Relaxed point defects in Ti2TaC2 (C2/c)

Each is one defect in a periodic cell, named by the atoms that it adds and removes. Nearby atoms may have rearranged, and its site needn't be the most stable one. Unless it was free, the lattice is the bulk crystal's, which may come from another functional.

One interstitial O atom (C28OTa14Ti28), relaxed in r2SCAN with the lattice free:
71
Lattice="-0.0031 9.2418 -0.0045 6.2672 4.6163 5.0564 -0.1734 0.0074 -15.1692" pbc="T T T"
C 0.314 5.404 -12.657
C 0.29 8.444 -12.647
Ti 1.192 3.95 -11.382
Ta 3.859 5.264 -11.397
Ti 1.232 6.902 -11.413
Ti 3.852 8.559 -11.419
Ta 1.19 9.893 -11.387
Ti 3.869 11.519 -11.385
C 4.787 3.814 -10.126
C 2.09 5.402 -10.119
C 2.111 8.438 -10.14
C 4.761 10.018 -10.115
Ti 0.352 2.319 -8.861
Ta 3.008 3.974 -8.869
Ti 5.678 5.246 -8.863
Ti 0.339 5.256 -8.858
Ta 0.339 8.587 -8.863
Ta 5.677 8.591 -8.862
Ti 3.009 9.864 -8.874
Ti 5.642 11.56 -8.856
Ti 3.008 6.94 -8.843
C 1.243 3.824 -7.595
C 3.924 5.398 -7.607
C 3.901 8.44 -7.595
C 1.263 10.017 -7.613
Ti 2.169 2.278 -6.342
Ti 4.808 3.965 -6.327
Ta 2.155 5.252 -6.33
Ti 4.808 6.898 -6.335
Ti 2.154 8.584 -6.333
Ta 4.805 9.871 -6.328
C 3.067 3.815 -5.076
C 0.383 5.393 -5.066
C 5.7 5.393 -5.058
C 0.407 8.442 -5.081
C 5.724 8.442 -5.073
C 3.04 10.02 -5.062
Ta 1.302 3.964 -3.81
Ti 3.953 5.251 -3.806
Ti 1.298 6.937 -3.803
Ta 3.952 8.583 -3.808
Ti 1.299 9.87 -3.811
Ti 3.938 11.558 -3.796
C 4.844 3.818 -2.525
C 2.206 5.395 -2.544
C 2.183 8.438 -2.532
C 4.864 10.011 -2.543
Ti 0.465 2.275 -1.282
Ti 3.098 3.971 -1.265
Ta 0.43 5.244 -1.276
Ta 5.768 5.248 -1.275
Ti 3.098 6.895 -1.295
Ti 0.429 8.589 -1.275
Ti 5.768 8.579 -1.28
Ta 3.098 9.861 -1.27
Ti 5.755 11.516 -1.278
C 1.346 3.817 -0.024
C 3.995 5.397 0.001
C 4.017 8.433 -0.02
C 1.319 10.021 -0.013
Ti 2.238 2.316 1.247
Ta 4.917 3.942 1.248
Ti 4.915 9.885 1.244
Ti 2.255 5.276 1.281
Ti 4.874 6.933 1.274
Ta 2.248 8.571 1.259
C 3.129 3.828 2.523
C 5.817 5.391 2.509
O 3.14 6.914 2.515
C 5.793 8.431 2.518
C 3.151 10 2.508
